Relaxed structures from a DFT study of a regular Si-O bond near the interface of nitrided SiO2 on 4H-SiC(11-20)

They can include metastable forms and reference structures, such as a clean host or a free molecule. Learned potentials proposed many of the starting structures, and made any amorphous part.

A reaction's end (C68H6N12O61Si107), relaxed in r2SCAN:
254
Lattice="10.6618 0 0 0 10.0772 0 0.2082 1.0451 27.3764" pbc="T T T"
Si 2.628 0.168 0.595
C 2.717 2.128 0.554
Si 0.941 2.879 0.63
Si 8.01 0.4 0.722
Si 9.944 5.384 0.684
Si 6.19 7.816 0.711
C 6.296 9.69 0.699
Si 6.261 2.852 0.778
N 0.869 4.641 0.85
Si 4.58 5.283 0.77
Si 0.928 7.839 0.769
N 0.998 9.603 0.847
N 7.846 2.151 0.905
N 6.205 4.604 0.893
N 4.616 7.036 0.903
N 10.003 7.135 0.899
C 0.034 2.126 2.127
C 8.926 4.666 2.123
C 3.611 9.657 2.125
Si 0.067 0.237 2.166
Si 5.367 0.263 2.195
C 5.339 2.145 2.24
Si 3.574 2.742 2.195
Si 8.904 2.776 2.172
C 3.575 4.64 2.213
Si 1.812 5.271 2.199
Si 7.156 5.283 2.193
C 1.866 7.151 2.218
C 7.196 7.17 2.151
Si 3.637 7.751 2.204
Si 8.971 7.798 2.178
C 8.954 9.699 2.153
Si 2.711 0.216 3.706
Si 8.06 0.246 3.729
C 2.685 2.115 3.721
C 8.055 2.148 3.746
Si 0.91 2.749 3.717
C 0.926 4.642 3.744
Si 9.813 5.28 3.723
C 9.821 7.182 3.746
Si 6.289 7.796 3.729
C 0.93 9.684 3.736
C 6.277 9.688 3.724
Si 6.262 2.765 3.758
C 6.276 4.658 3.754
Si 4.485 5.272 3.756
C 4.508 7.173 3.762
Si 0.948 7.791 3.751
Si 0.051 0.236 5.277
Si 5.385 0.236 5.267
C 0.04 2.13 5.27
C 5.372 2.131 5.283
Si 3.59 2.748 5.269
Si 8.929 2.758 5.284
C 3.594 4.637 5.284
C 8.929 4.648 5.27
Si 1.817 5.27 5.28
Si 7.154 5.28 5.285
C 1.832 7.167 5.285
C 7.166 7.174 5.272
Si 3.61 7.794 5.286
Si 8.94 7.797 5.281
C 3.604 9.682 5.26
C 8.936 9.686 5.273
C 2.706 2.129 6.814
C 8.038 2.133 6.823
Si 0.93 2.753 6.811
Si 6.26 2.757 6.818
C 0.931 4.641 6.817
C 6.264 4.646 6.821
Si 4.486 5.273 6.819
Si 9.82 5.276 6.812
C 4.494 7.169 6.824
C 9.826 7.17 6.816
Si 0.94 7.793 6.817
Si 6.27 7.795 6.808
C 0.937 9.682 6.822
C 6.267 9.684 6.807
Si 2.712 10.313 6.809
Si 8.045 10.316 6.813
C 5.37 2.132 8.349
C 7.16 7.17 8.34
Si 8.936 7.793 8.349
Si 5.378 10.316 8.343
C 10.703 2.128 8.352
Si 3.594 2.754 8.358
Si 8.926 2.753 8.362
C 3.596 4.643 8.355
C 8.928 4.642 8.352
Si 1.819 5.272 8.352
Si 7.154 5.277 8.353
C 1.829 7.168 8.351
Si 3.604 7.794 8.359
C 3.6 9.684 8.354
C 8.934 9.682 8.353
Si 10.71 10.312 8.365
C 2.701 2.129 9.906
C 8.033 2.13 9.903
Si 0.922 2.747 9.896
Si 6.256 2.757 9.884
C 0.927 4.637 9.886
C 6.262 4.646 9.89
Si 4.488 5.275 9.889
Si 9.812 5.269 9.893
C 4.498 7.172 9.898
C 9.828 7.164 9.881
Si 0.944 7.789 9.887
Si 6.276 7.796 9.876
C 0.938 9.678 9.917
C 6.269 9.683 9.873
Si 2.713 10.31 9.902
Si 8.047 10.313 9.892
C 5.372 2.142 11.415
C 10.694 2.121 11.433
Si 3.583 2.758 11.449
C 8.912 4.634 11.439
C 3.607 4.65 11.425
Si 1.821 5.259 11.415
Si 7.14 5.279 11.429
C 1.838 7.167 11.414
C 7.165 7.176 11.404
Si 3.617 7.794 11.441
Si 8.953 7.793 11.414
C 3.602 9.69 11.449
C 8.931 9.685 11.434
Si 5.39 10.318 11.406
Si 8.91 2.74 11.456
Si 10.709 10.302 11.47
C 9.873 7.164 12.945
C 6.284 9.686 12.944
C 2.657 2.137 13.034
C 8.01 2.119 13.032
Si 0.879 2.711 13.003
Si 6.242 2.764 12.971
C 0.917 4.617 12.955
C 6.254 4.653 13.006
Si 4.471 5.28 12.985
Si 9.828 5.275 12.955
C 4.536 7.163 13.008
Si 0.979 7.784 12.965
Si 6.302 7.792 12.959
Si 2.699 10.33 13
Si 8.064 10.294 13.004
C 0.943 9.67 13.074
N 5.218 2.135 14.249
N 10.564 1.998 14.317
N 3.482 4.617 14.302
N 1.993 7.1 14.258
N 7.295 7.133 14.256
N 9.003 9.574 14.342
Si 1.868 5.342 14.386
Si 8.905 7.813 14.412
Si 5.349 10.45 14.369
Si 8.98 2.758 14.533
Si 3.637 2.863 14.464
C 8.981 4.659 14.547
Si 7.224 5.373 14.459
Si 3.588 7.817 14.474
C 3.648 9.681 14.478
Si 10.596 10.324 14.57
H 3.138 10.037 15.384
O 6.362 10.116 15.574
O 0.897 5.1 15.688
O 9.571 7.085 15.713
H 8.4 2.256 15.797
O 6.426 4.932 15.796
Si 9.967 5.498 15.923
O 4.152 7.332 15.922
O 3.15 2.511 15.994
O 0.47 9.894 16.073
H 1.313 7.495 16.172
O 4.128 4.682 17.14
O 1.046 7.465 17.103
Si 5.715 5.05 17.226
Si 6.435 10.03 17.158
Si 3.328 3.301 17.418
O 9.562 5.064 17.427
Si 4.654 7.622 17.433
H 1.717 6.924 17.535
O 5.174 9.134 17.622
O 7.815 9.356 17.59
Si 0.581 9.917 17.725
O 6.437 1.43 17.759
O 5.831 6.566 17.761
O 0.36 1.414 18.084
O 1.888 3.546 18.077
O 6.395 4.008 18.248
O 2.039 9.613 18.392
O 4.228 2.49 18.504
O 3.438 7.392 18.479
O 10.116 9.145 18.62
Si 5.837 2.565 18.711
Si 0.917 2.613 18.989
Si 9.896 5.006 19.008
Si 8.56 9.29 19.02
O 10.302 3.5 19.431
O 0.486 5.977 19.382
Si 2.791 8.579 19.385
O 7.909 8.028 19.796
O 8.639 5.494 19.916
O 8.272 10.592 19.952
O 4.039 9.301 20.1
O 6.314 2.327 20.22
O 1.789 2.128 20.263
O 1.812 7.927 20.501
Si 0.698 6.794 20.768
Si 8.456 6.871 20.77
Si 7.231 1.225 20.975
O 9.927 7.402 21.234
Si 4.598 9.808 21.52
O 6.178 10.188 21.528
Si 2.335 1.828 21.737
O 3.746 1.06 21.837
O 1.092 5.758 21.956
O 7.483 6.643 22.033
O 8.1 1.997 22.106
O 1.179 0.948 22.469
O 2.611 3.169 22.612
O 4.31 8.621 22.578
O 9.715 4.15 22.652
O 7.029 4.234 22.937
Si 8.361 3.303 23.035
Si 0.213 5.181 23.191
Si 6.856 5.811 23.288
O 5.316 6.314 23.55
Si 4.952 7.886 23.859
O 10.204 6.388 23.999
O 6.407 8.532 24.067
Si 1.03 10.828 24.066
Si 2.316 3.383 24.19
O 1.217 4.547 24.279
O 10.142 10.712 24.44
O 1.919 9.573 24.522
O 8.614 2.798 24.563
O 7.702 5.999 24.667
O 1.655 2.047 24.814
O 7.566 10.536 25.012
O 3.614 3.726 25.075
Si 9.105 6.673 25.125
O 8.899 8.274 25.067
Si 8.906 1.34 25.189
O 4.02 8.21 25.157
Si 7.442 8.947 25.205
Si 2.854 9.163 25.774
Si 4.042 3.986 26.609
O 9.526 6.12 26.587
O 6.909 8.404 26.625
O 3.392 10.485 26.615
O 9.172 1.321 26.779
O 5.595 3.469 26.825
H 0.403 3.613 26.774
O 4.108 5.615 26.837
O 1.884 8.362 26.795
H 5.965 11.079 27.184

A reaction's end (C68H6N12O61Si107), relaxed in r2SCAN:
254
Lattice="10.6618 0 0 0 10.0772 0 0.2082 1.0451 27.3764" pbc="T T T"
Si 2.632 0.17 0.591
C 2.722 2.132 0.554
Si 0.946 2.884 0.63
Si 8.012 0.404 0.724
Si 9.946 5.388 0.688
Si 6.192 7.82 0.707
C 6.299 9.693 0.696
Si 6.267 2.858 0.777
N 0.872 4.647 0.847
Si 4.585 5.289 0.769
Si 0.932 7.843 0.771
N 1.001 9.607 0.845
N 7.852 2.155 0.904
N 6.21 4.611 0.891
N 4.619 7.041 0.901
N 10.006 7.139 0.897
C 0.039 2.133 2.127
C 8.931 4.672 2.126
C 7.201 7.177 2.147
C 3.615 9.664 2.122
Si 0.073 0.244 2.165
Si 5.372 0.269 2.194
C 5.346 2.152 2.239
Si 3.58 2.749 2.195
Si 8.91 2.782 2.172
C 3.58 4.646 2.212
Si 1.817 5.278 2.197
Si 7.162 5.29 2.193
C 1.871 7.159 2.218
Si 3.642 7.758 2.203
Si 8.976 7.805 2.177
C 8.959 9.706 2.153
Si 2.717 0.226 3.704
Si 8.066 0.255 3.73
C 2.692 2.125 3.72
C 8.062 2.158 3.746
Si 0.917 2.759 3.716
C 0.933 4.652 3.742
Si 9.82 5.29 3.725
C 9.828 7.191 3.746
Si 6.295 7.806 3.727
C 0.936 9.694 3.734
C 6.283 9.698 3.722
Si 6.269 2.774 3.757
C 6.283 4.668 3.753
Si 4.492 5.281 3.754
C 4.515 7.182 3.76
Si 0.955 7.801 3.75
Si 0.058 0.248 5.276
Si 5.392 0.248 5.265
C 0.048 2.142 5.269
C 5.38 2.144 5.283
Si 3.598 2.76 5.268
Si 8.937 2.771 5.285
C 3.603 4.649 5.282
C 8.938 4.66 5.271
Si 1.825 5.282 5.277
Si 7.163 5.292 5.284
C 1.839 7.179 5.283
C 7.173 7.186 5.269
Si 3.618 7.806 5.284
Si 8.947 7.809 5.281
C 3.612 9.694 5.258
C 8.943 9.698 5.272
C 2.716 2.143 6.814
C 8.048 2.149 6.825
Si 0.939 2.767 6.81
Si 6.27 2.772 6.818
C 0.941 4.655 6.813
C 6.275 4.661 6.821
Si 4.497 5.287 6.817
Si 9.83 5.291 6.814
C 4.502 7.184 6.82
C 9.834 7.185 6.818
Si 0.949 7.807 6.816
Si 6.278 7.81 6.804
C 0.945 9.696 6.82
C 6.275 9.698 6.805
Si 2.72 10.327 6.807
Si 8.053 10.331 6.812
Si 1.832 5.288 8.346
C 1.838 7.184 8.347
C 7.17 7.187 8.336
Si 5.386 10.333 8.341
C 5.382 2.15 8.35
C 10.714 2.144 8.351
Si 3.606 2.771 8.357
Si 8.938 2.772 8.365
C 3.609 4.659 8.351
C 8.941 4.661 8.357
Si 7.167 5.294 8.354
Si 3.613 7.81 8.355
Si 8.945 7.811 8.351
C 3.609 9.7 8.35
C 8.943 9.7 8.351
Si 10.719 10.329 8.363
C 2.715 2.146 9.905
C 8.047 2.154 9.91
Si 0.935 2.765 9.894
Si 6.27 2.778 9.886
C 0.943 4.654 9.876
C 6.28 4.666 9.892
Si 4.504 5.292 9.884
Si 9.829 5.289 9.9
C 4.507 7.19 9.893
C 9.838 7.186 9.888
Si 0.954 7.808 9.884
Si 6.284 7.815 9.869
C 0.946 9.696 9.914
C 6.277 9.704 9.87
Si 2.722 10.328 9.899
Si 8.055 10.337 9.889
C 10.709 2.137 11.432
C 5.389 2.164 11.42
Si 3.599 2.776 11.448
C 3.63 4.668 11.418
Si 1.84 5.278 11.402
Si 7.165 5.298 11.434
C 1.841 7.186 11.407
C 7.174 7.197 11.396
Si 3.62 7.809 11.435
Si 8.959 7.819 11.417
C 3.608 9.706 11.445
C 8.936 9.713 11.432
Si 5.394 10.342 11.4
Si 8.929 2.773 11.464
C 8.94 4.666 11.455
Si 10.717 10.319 11.466
C 0.943 4.633 12.924
Si 6.289 7.814 12.935
C 6.29 9.712 12.934
C 2.674 2.148 13.03
Si 0.898 2.732 12.996
Si 6.264 2.788 12.982
C 6.297 4.676 13.018
Si 4.51 5.292 12.976
Si 9.858 5.304 12.991
C 4.537 7.178 12.996
C 9.878 7.197 12.977
Si 0.995 7.784 12.978
Si 2.704 10.341 12.997
Si 8.06 10.352 12.987
C 8.038 2.175 13.054
C 0.948 9.679 13.076
N 2.002 7.055 14.236
N 7.272 7.164 14.233
N 10.587 2.019 14.318
N 5.238 2.134 14.254
N 3.541 4.608 14.279
N 8.983 9.63 14.322
Si 1.922 5.296 14.361
Si 8.834 7.893 14.356
Si 5.345 10.448 14.363
Si 3.661 2.864 14.462
Si 7.282 5.402 14.483
Si 3.572 7.804 14.472
C 3.643 9.676 14.473
Si 10.589 10.352 14.545
Si 9.032 2.842 14.571
C 9.079 4.767 14.623
H 3.137 10.037 15.379
O 1.033 4.789 15.629
O 6.331 10.079 15.581
H 8.44 2.31 15.819
O 6.451 4.958 15.801
O 9.308 7.251 15.836
O 4.163 7.303 15.903
O 3.154 2.509 15.99
Si 10.281 5.563 16.14
O 0.384 9.855 16.071
H 9.848 7.822 16.419
O 0.546 6.79 16.899
O 4.134 4.674 17.128
Si 5.722 5.042 17.221
Si 6.368 9.991 17.164
H 1.359 6.47 17.3
Si 3.318 3.305 17.409
Si 4.611 7.58 17.427
O 9.568 4.88 17.458
O 5.1 9.107 17.63
O 7.737 9.292 17.603
Si 0.522 9.948 17.707
O 6.404 1.388 17.77
O 5.81 6.553 17.781
O 0.395 1.42 18.101
O 1.89 3.552 18.109
O 6.393 3.981 18.233
O 1.942 9.423 18.273
O 3.38 7.313 18.447
O 4.212 2.486 18.499
O 10.051 9.124 18.543
Si 5.819 2.548 18.703
Si 0.945 2.607 19.032
Si 8.505 9.25 19.019
Si 9.861 4.909 19.05
Si 2.718 8.486 19.346
O 0.446 5.885 19.431
O 10.307 3.426 19.529
O 7.9 7.976 19.802
O 8.594 5.428 19.929
O 8.253 10.557 19.947
O 3.919 9.281 20.074
O 6.3 2.311 20.213
O 1.837 2.077 20.268
O 1.754 7.87 20.491
Si 0.664 6.725 20.793
Si 8.425 6.811 20.781
Si 7.196 1.187 20.961
O 9.893 7.335 21.255
O 6.135 10.125 21.448
Si 4.553 9.747 21.483
Si 2.347 1.794 21.759
O 3.744 1.006 21.872
O 1.083 5.713 21.988
O 7.445 6.599 22.039
O 8.051 1.948 22.113
O 1.167 0.936 22.476
O 4.301 8.546 22.535
O 2.624 3.139 22.626
O 9.683 4.112 22.643
O 7 4.194 22.946
Si 8.33 3.261 23.032
Si 0.184 5.129 23.206
Si 6.831 5.77 23.303
O 5.296 6.279 23.571
Si 4.939 7.858 23.847
O 10.18 6.339 24.011
O 6.391 8.515 24.049
Si 1.026 10.804 24.074
Si 2.314 3.354 24.203
O 1.182 4.485 24.29
O 10.138 10.691 24.446
O 1.912 9.545 24.519
O 8.6 2.771 24.559
O 7.681 5.964 24.677
O 1.671 2.01 24.827
O 8.879 8.244 25.048
O 7.559 10.514 25.004
O 3.607 3.727 25.08
Si 9.083 6.645 25.132
O 4.015 8.206 25.143
Si 8.898 1.317 25.191
Si 7.426 8.926 25.192
Si 2.854 9.155 25.773
Si 4.045 3.991 26.611
O 9.512 6.115 26.599
O 6.897 8.398 26.618
O 3.392 10.481 26.61
O 9.166 1.311 26.777
O 5.599 3.476 26.823
H 0.408 3.615 26.775
O 4.113 5.62 26.835
O 1.888 8.358 26.799
H 5.969 11.085 27.181

A reaction's end (C68H6N12O61Si107), relaxed in r2SCAN:
254
Lattice="10.6618 0 0 0 10.0772 0 0.2082 1.0451 27.3764" pbc="T T T"
Si 2.635 0.172 0.598
C 2.725 2.13 0.558
Si 0.949 2.878 0.632
Si 8.017 0.396 0.73
Si 9.954 5.385 0.68
Si 6.197 7.813 0.708
C 6.305 9.685 0.701
Si 6.268 2.849 0.776
N 0.878 4.641 0.848
Si 4.59 5.282 0.771
Si 0.937 7.841 0.769
N 1.007 9.604 0.85
N 7.854 2.147 0.905
N 6.214 4.601 0.891
N 4.624 7.034 0.903
N 10.012 7.135 0.897
C 0.044 2.124 2.129
C 8.937 4.663 2.12
C 7.207 7.166 2.147
C 3.621 9.655 2.125
Si 0.077 0.235 2.17
Si 5.378 0.259 2.198
C 5.35 2.142 2.24
Si 3.585 2.741 2.197
Si 8.914 2.773 2.171
C 3.586 4.637 2.214
Si 1.823 5.269 2.198
Si 7.167 5.279 2.192
C 1.877 7.149 2.215
Si 3.648 7.748 2.204
Si 8.982 7.795 2.178
C 8.965 9.696 2.158
Si 2.723 0.213 3.708
Si 8.073 0.242 3.733
C 2.698 2.112 3.723
C 8.068 2.145 3.746
Si 0.922 2.746 3.718
C 0.939 4.639 3.743
Si 9.826 5.277 3.722
C 9.834 7.178 3.744
Si 0.961 7.788 3.75
Si 6.302 7.792 3.728
C 0.943 9.681 3.737
C 6.29 9.685 3.726
Si 6.275 2.761 3.758
C 6.289 4.654 3.754
Si 4.499 5.268 3.756
C 4.521 7.169 3.761
Si 0.066 0.232 5.28
Si 5.4 0.231 5.27
C 0.056 2.126 5.271
C 5.387 2.127 5.285
Si 3.605 2.743 5.271
Si 8.944 2.754 5.285
C 3.61 4.633 5.284
C 8.944 4.643 5.269
Si 1.832 5.265 5.279
Si 7.17 5.275 5.285
C 1.848 7.163 5.281
C 7.181 7.17 5.27
Si 3.626 7.789 5.285
Si 8.955 7.792 5.28
C 3.62 9.678 5.261
C 8.951 9.681 5.274
C 2.724 2.124 6.816
C 8.055 2.128 6.824
Si 0.947 2.747 6.812
Si 6.278 2.752 6.82
C 0.949 4.636 6.816
C 6.282 4.641 6.822
Si 4.504 5.267 6.819
Si 9.838 5.27 6.811
C 4.512 7.164 6.822
C 9.844 7.165 6.812
Si 0.958 7.787 6.814
Si 6.288 7.79 6.808
C 0.955 9.676 6.822
C 6.285 9.678 6.809
Si 2.73 10.307 6.81
Si 8.062 10.31 6.815
C 1.85 7.161 8.344
C 7.181 7.164 8.341
Si 8.957 7.786 8.345
Si 5.397 10.309 8.347
C 5.39 2.126 8.353
C 10.723 2.121 8.353
Si 3.614 2.748 8.36
Si 8.946 2.746 8.363
C 3.616 4.636 8.355
C 8.948 4.635 8.352
Si 1.84 5.266 8.351
Si 7.174 5.27 8.356
Si 3.625 7.787 8.357
C 3.62 9.677 8.354
C 8.954 9.675 8.354
Si 0.068 10.305 8.367
C 2.723 2.122 9.908
C 8.054 2.122 9.905
Si 0.943 2.739 9.897
Si 6.277 2.75 9.888
C 0.95 4.629 9.886
C 6.285 4.639 9.895
Si 4.511 5.267 9.889
Si 9.835 5.26 9.891
C 4.524 7.164 9.894
C 9.853 7.156 9.872
Si 0.969 7.781 9.879
Si 6.299 7.787 9.879
C 0.959 9.671 9.918
C 6.29 9.675 9.878
Si 2.736 10.303 9.904
Si 8.068 10.306 9.895
C 5.396 2.134 11.423
C 10.716 2.112 11.434
C 3.634 4.643 11.426
C 8.936 4.622 11.439
Si 1.846 5.252 11.415
Si 7.166 5.27 11.436
C 1.869 7.16 11.397
C 7.193 7.167 11.409
Si 3.65 7.783 11.438
Si 8.979 7.783 11.403
C 3.627 9.681 11.45
C 8.953 9.675 11.435
Si 5.414 10.309 11.412
Si 8.931 2.729 11.457
Si 3.605 2.751 11.451
Si 10.73 10.293 11.473
C 9.911 7.147 12.913
C 2.678 2.127 13.031
C 8.034 2.107 13.039
Si 0.903 2.705 13.001
Si 6.265 2.756 12.981
C 0.943 4.607 12.958
C 6.288 4.646 13.02
Si 4.504 5.269 12.987
Si 9.854 5.262 12.951
C 4.578 7.154 13.007
Si 1.013 7.77 12.95
Si 6.347 7.782 12.974
C 6.311 9.677 12.955
Si 2.719 10.321 12.997
Si 8.089 10.279 13.009
C 0.965 9.66 13.079
N 2.03 7.083 14.209
N 10.587 1.992 14.317
N 5.236 2.124 14.259
N 3.514 4.6 14.293
N 7.367 7.129 14.272
N 9.035 9.55 14.343
Si 1.91 5.347 14.38
Si 8.996 7.783 14.395
Si 5.361 10.438 14.371
Si 9.002 2.749 14.537
Si 3.65 2.85 14.467
Si 7.246 5.376 14.488
Si 3.596 7.805 14.452
C 3.663 9.669 14.472
C 9.005 4.652 14.557
Si 10.613 10.321 14.572
H 3.148 10.021 15.376
O 6.344 10.098 15.602
O 0.977 5.099 15.697
O 9.799 7.079 15.656
H 8.421 2.241 15.799
O 6.373 4.998 15.803
Si 10.042 5.45 15.915
O 4.162 7.297 15.89
O 3.127 2.48 15.988
O 0.42 9.933 16.119
O 4.052 4.658 17.084
H 8.264 7.637 17.053
Si 5.62 5.05 17.213
Si 6.317 10.045 17.187
Si 3.252 3.295 17.406
O 9.738 4.867 17.392
Si 4.49 7.614 17.43
O 8.137 6.807 17.514
O 5.075 9.108 17.615
O 7.708 9.431 17.677
O 6.284 1.442 17.779
Si 0.454 10.05 17.754
O 5.598 6.525 17.885
H 7.318 6.932 18.005
O 1.814 3.549 18.058
O 0.211 1.511 18.159
O 6.321 4.018 18.232
O 3.216 7.429 18.393
O 1.889 9.612 18.362
O 4.133 2.537 18.551
O 10.022 9.176 18.596
Si 5.742 2.599 18.737
Si 0.859 2.691 19.044
Si 9.871 5.068 18.988
Si 8.488 9.352 19.09
O 0.406 6.125 19.313
Si 2.663 8.596 19.363
O 10.318 3.619 19.577
O 8.596 5.553 19.892
O 7.827 8.127 19.918
O 8.251 10.683 19.981
O 3.942 9.297 20.058
O 6.256 2.38 20.238
O 1.766 2.139 20.262
O 1.733 7.987 20.54
Si 0.628 6.836 20.754
Si 8.408 6.901 20.795
Si 7.164 1.267 20.991
O 9.87 7.44 21.261
Si 4.539 9.79 21.474
O 6.116 10.189 21.46
Si 2.31 1.837 21.737
O 3.703 1.04 21.822
O 1.013 5.741 21.892
O 7.444 6.622 22.052
O 8.011 2 22.158
O 1.144 0.974 22.47
O 4.295 8.598 22.537
O 2.618 3.17 22.611
O 9.661 4.144 22.669
O 6.976 4.232 22.988
Si 8.31 3.306 23.075
Si 10.834 5.18 23.164
Si 6.823 5.812 23.32
O 5.287 6.323 23.576
Si 4.935 7.903 23.843
O 10.177 6.392 23.98
O 6.392 8.551 24.047
Si 1.005 10.851 24.067
Si 2.303 3.402 24.183
O 1.207 4.57 24.237
O 10.118 10.723 24.435
O 1.902 9.601 24.522
O 8.587 2.806 24.599
O 7.683 6.01 24.687
O 1.625 2.075 24.811
O 7.547 10.542 25.026
O 3.596 3.74 25.078
Si 9.095 6.682 25.122
O 4.006 8.242 25.136
O 8.885 8.282 25.056
Si 8.889 1.342 25.204
Si 7.425 8.95 25.196
Si 2.844 9.186 25.766
Si 4.043 3.989 26.609
O 9.537 6.131 26.579
O 6.895 8.399 26.614
O 3.391 10.501 26.609
O 9.178 1.308 26.787
O 5.596 3.47 26.823
H 0.412 3.614 26.775
O 4.114 5.618 26.837
O 1.887 8.373 26.789
H 5.975 11.079 27.187
